Relaxed structures: Zr2S3

One point defect at a time was put into Zr2S3: S vacancy (site 2 of 2); Zr vacancy (site 1 of 3); Zr vacancy (site 3 of 3). The perfect cell has 30 atoms. Its lattice was held, and the atoms relaxed.

Zr2S3 (C2/m), relaxed in r2SCAN+D3(BJ)-ATM:
{"group": "C2/m", "cell": {"a": 6.262, "b": 10.854, "c": 6.313, "beta": 109.36}, "sites": [["S", "4i", 0.2481, 0, 0.7512], ["S", "8j", 0.2491, 0.3312, 0.7383], ["Zr", "2a", 0, 0, 0], ["Zr", "2d", 0, 0.5, 0.5], ["Zr", "4g", 0, 0.3256, 0]]}

A neutral S vacancy (site 2 of 2) in Zr2S3 (C2/m), 30-atom cell, relaxed in r2SCAN:
29
Lattice="-1.0435 -5.4486 -5.989 -1.0435 5.4486 -5.989 8.3935 0 -5.9815" pbc="T T T"
S 4.257 -0.015 -16.429
S 6.349 -3.56 -13.543
S 0.038 0.011 -13.444
S 6.338 0.008 -13.439
Zr 4.122 0.008 -12.008
Zr 7.309 -1.895 -11.945
Zr 1.154 1.8 -11.943
S 5.243 -1.799 -10.474
S 5.235 1.8 -10.474
S 2.1 -3.583 -10.386
S -1.051 -1.818 -10.407
S 2.129 -0.019 -10.435
S 2.086 3.562 -10.392
Zr -0.028 0.082 -9.13
Zr 6.299 0.026 -8.792
S 4.212 -3.599 -7.558
S 7.353 -1.848 -7.552
S 4.108 -0.016 -7.522
S 1.076 1.754 -7.492
S 4.208 3.596 -7.52
Zr 5.211 -1.79 -5.985
Zr 8.334 0.008 -6.003
Zr 5.246 1.76 -6.004
Zr -1.039 1.968 -5.996
Zr 2.113 3.528 -5.953
Zr 2.205 0.016 -5.882
S -0.002 -3.587 -4.48
S -0.042 0.018 -4.523
Zr 4.191 -0.011 -3.113

A neutral S vacancy (site 2 of 2) in Zr2S3 (C2/m), 30-atom cell, relaxed in PBEsol:
29
Lattice="-1.0214 -5.3612 -5.9261 -1.0214 5.3612 -5.9261 8.2517 0 -5.9251" pbc="T T T"
S 4.185 -0.014 -16.272
S 6.258 -3.503 -13.412
S 6.22 0.007 -13.335
Zr 4.057 -0.004 -11.925
Zr 1.139 1.705 -11.85
Zr 7.145 -1.856 -11.798
Zr -2.032 0.007 -11.847
S 2.069 -3.499 -10.261
S -1.027 -1.825 -10.255
S 5.125 -1.788 -10.319
S 2.138 -0.013 -10.3
S 5.132 1.779 -10.337
S 2.034 3.504 -10.302
Zr -0.011 0.068 -9.021
Zr 3.102 5.352 -8.892
Zr 6.198 0.028 -8.765
S 4.152 -3.503 -7.532
S 7.245 -1.822 -7.483
S 4.039 -0.019 -7.453
S 4.148 3.49 -7.509
S 1.077 1.757 -7.444
Zr 5.149 1.781 -5.951
Zr 5.125 -1.815 -5.936
Zr -1.009 1.91 -5.916
Zr 2.075 3.535 -5.912
Zr 2.167 0.059 -5.817
S 0.017 -3.503 -4.398
S 0 0.003 -4.441
S 2.022 0.003 -1.526

A neutral S vacancy (site 2 of 2) in Zr2S3 (C2/m), 30-atom cell, relaxed in r2SCAN+D3(BJ)-ATM:
29
Lattice="-1.0363 -5.427 -5.9561 -1.0363 5.427 -5.9561 8.357 0 -5.9525" pbc="T T T"
S 4.253 -0.014 -16.33
S 6.327 -3.541 -13.479
S 0.033 0.012 -13.383
S 6.303 0.005 -13.38
Zr 7.289 -1.884 -11.882
Zr 4.121 0.01 -11.947
Zr 1.148 1.804 -11.889
S 5.221 -1.8 -10.411
S 2.128 -0.014 -10.378
S 5.212 1.803 -10.408
S 2.088 -3.566 -10.325
S -1.044 -1.82 -10.341
S 2.076 3.542 -10.329
Zr -0.019 0.072 -9.062
Zr 6.272 0.026 -8.759
S 4.199 -3.578 -7.528
S 7.324 -1.847 -7.522
S 4.083 -0.015 -7.496
S 1.08 1.758 -7.464
S 4.197 3.578 -7.486
Zr 5.188 -1.778 -5.954
Zr 8.298 0.007 -5.974
Zr 5.224 1.751 -5.971
Zr -1.03 1.95 -5.965
Zr 2.188 0.011 -5.857
Zr 2.102 3.517 -5.924
S -0.03 0.018 -4.484
S 0.001 -3.575 -4.443
Zr 4.173 -0.013 -3.094

A neutral Zr vacancy (site 1 of 3) in Zr2S3 (C2/m), 30-atom cell, relaxed in r2SCAN:
{"group": "C2/m", "cell": {"a": 12.158, "b": 10.897, "c": 10.307, "beta": 115.59}, "sites": [["S", "4i", 0.0023, 0, 0.2547], ["S", "4i", 0.1657, 0.5, 0.0855], ["S", "4i", 0.1682, 0.5, 0.5845], ["S", "8j", 0.0029, 0.333, 0.7483], ["S", "8j", 0.1648, 0.1693, 0.5794], ["S", "8j", 0.1678, 0.1661, 0.0787], ["Zr", "2c", 0, 0, 0.5], ["Zr", "4g", 0, 0.3229, 0], ["Zr", "4i", 0.1689, 0.5, 0.3329], ["Zr", "4i", 0.1695, 0.5, 0.8364], ["Zr", "8j", 0.1624, 0.1693, 0.3189]]}

A neutral Zr vacancy (site 1 of 3) in Zr2S3 (C2/m), 30-atom cell, relaxed in PBEsol:
{"group": "C2/m", "cell": {"a": 12.027, "b": 10.722, "c": 10.159, "beta": 115.9}, "sites": [["S", "4i", 0.0015, 0, 0.75], ["S", "4i", 0.1645, 0.5, 0.5821], ["S", "4i", 0.1708, 0.5, 0.0878], ["S", "8j", 0.0043, 0.3306, 0.7464], ["S", "8j", 0.1637, 0.1708, 0.5811], ["S", "8j", 0.1671, 0.1666, 0.0765], ["Zr", "2c", 0, 0, 0.5], ["Zr", "4g", 0, 0.3269, 0], ["Zr", "4i", 0.1677, 0.5, 0.3318], ["Zr", "4i", 0.1688, 0.5, 0.8365], ["Zr", "8j", 0.1625, 0.168, 0.3201]]}

A neutral Zr vacancy (site 1 of 3) in Zr2S3 (C2/m), 30-atom cell, relaxed in r2SCAN+D3(BJ)-ATM:
{"group": "C2/m", "cell": {"a": 12.091, "b": 10.854, "c": 10.26, "beta": 115.59}, "sites": [["S", "4i", 0.0007, 0, 0.253], ["S", "4i", 0.1669, 0.5, 0.5839], ["S", "4i", 0.1672, 0.5, 0.0865], ["S", "8j", 0.0033, 0.3325, 0.7476], ["S", "8j", 0.1642, 0.17, 0.5796], ["S", "8j", 0.1676, 0.1663, 0.0775], ["Zr", "2c", 0, 0, 0.5], ["Zr", "4g", 0, 0.3237, 0], ["Zr", "4i", 0.1691, 0.5, 0.3334], ["Zr", "4i", 0.1697, 0.5, 0.8366], ["Zr", "8j", 0.1623, 0.1688, 0.3187]]}

A neutral Zr vacancy (site 3 of 3) in Zr2S3 (C2/m), 30-atom cell, relaxed in r2SCAN:
{"group": "C2", "cell": {"a": 12.158, "b": 10.897, "c": 10.307, "beta": 115.59}, "sites": [["S", "4c", 0.0006, 0.666, 0.2495], ["S", "4c", 0.0041, 0.3357, 0.7491], ["S", "4c", 0.0054, 0.9966, 0.7481], ["S", "4c", 0.1642, 0.8333, 0.583], ["S", "4c", 0.1646, 0.8316, 0.0785], ["S", "4c", 0.165, 0.5006, 0.5844], ["S", "4c", 0.1682, 0.1663, 0.0843], ["S", "4c", 0.1705, 0.5037, 0.0876], ["S", "4c", 0.1738, 0.1661, 0.5856], ["Zr", "2a", 0, 0.0069, 0], ["Zr", "2a", 0, 0.6567, 0], ["Zr", "2b", 0, 0.666, 0.5], ["Zr", "4c", 0.1566, 0.1681, 0.8349], ["Zr", "4c", 0.1596, 0.1681, 0.3216], ["Zr", "4c", 0.1618, 0.4858, 0.3279], ["Zr", "4c", 0.1652, 0.8438, 0.3285]]}

A neutral Zr vacancy (site 3 of 3) in Zr2S3 (C2/m), 30-atom cell, relaxed in PBEsol:
{"group": "C2", "cell": {"a": 12.027, "b": 10.722, "c": 10.159, "beta": 115.9}, "sites": [["S", "4c", 0.0042, 0.6667, 0.7532], ["S", "4c", 0.0047, 0.3356, 0.7489], ["S", "4c", 0.005, 0.9958, 0.7461], ["S", "4c", 0.1636, 0.4982, 0.5888], ["S", "4c", 0.1636, 0.8362, 0.5862], ["S", "4c", 0.1668, 0.8341, 0.0775], ["S", "4c", 0.1682, 0.165, 0.5822], ["S", "4c", 0.169, 0.1687, 0.0848], ["S", "4c", 0.1696, 0.4999, 0.0866], ["Zr", "2a", 0, 0.006, 0], ["Zr", "2a", 0, 0.6586, 0], ["Zr", "2b", 0, 0.6668, 0.5], ["Zr", "4c", 0.1613, 0.1669, 0.8362], ["Zr", "4c", 0.1615, 0.4903, 0.3314], ["Zr", "4c", 0.1622, 0.1682, 0.3244], ["Zr", "4c", 0.1667, 0.8391, 0.3313]]}

A neutral Zr vacancy (site 3 of 3) in Zr2S3 (C2/m), 30-atom cell, relaxed in r2SCAN+D3(BJ)-ATM:
{"group": "C2", "cell": {"a": 12.091, "b": 10.854, "c": 10.26, "beta": 115.59}, "sites": [["S", "4c", 0.0007, 0.6661, 0.7512], ["S", "4c", 0.0049, 0.3361, 0.7491], ["S", "4c", 0.0056, 0.9962, 0.7476], ["S", "4c", 0.1639, 0.8341, 0.5838], ["S", "4c", 0.1646, 0.5001, 0.5852], ["S", "4c", 0.1651, 0.8323, 0.078], ["S", "4c", 0.1689, 0.167, 0.0848], ["S", "4c", 0.1702, 0.5022, 0.0868], ["S", "4c", 0.1723, 0.1658, 0.5848], ["Zr", "2a", 0, 0.0069, 0], ["Zr", "2a", 0, 0.6568, 0], ["Zr", "2b", 0, 0.6663, 0.5], ["Zr", "4c", 0.1578, 0.1679, 0.8353], ["Zr", "4c", 0.1598, 0.1683, 0.3221], ["Zr", "4c", 0.1615, 0.4865, 0.3282], ["Zr", "4c", 0.1655, 0.8429, 0.329]]}
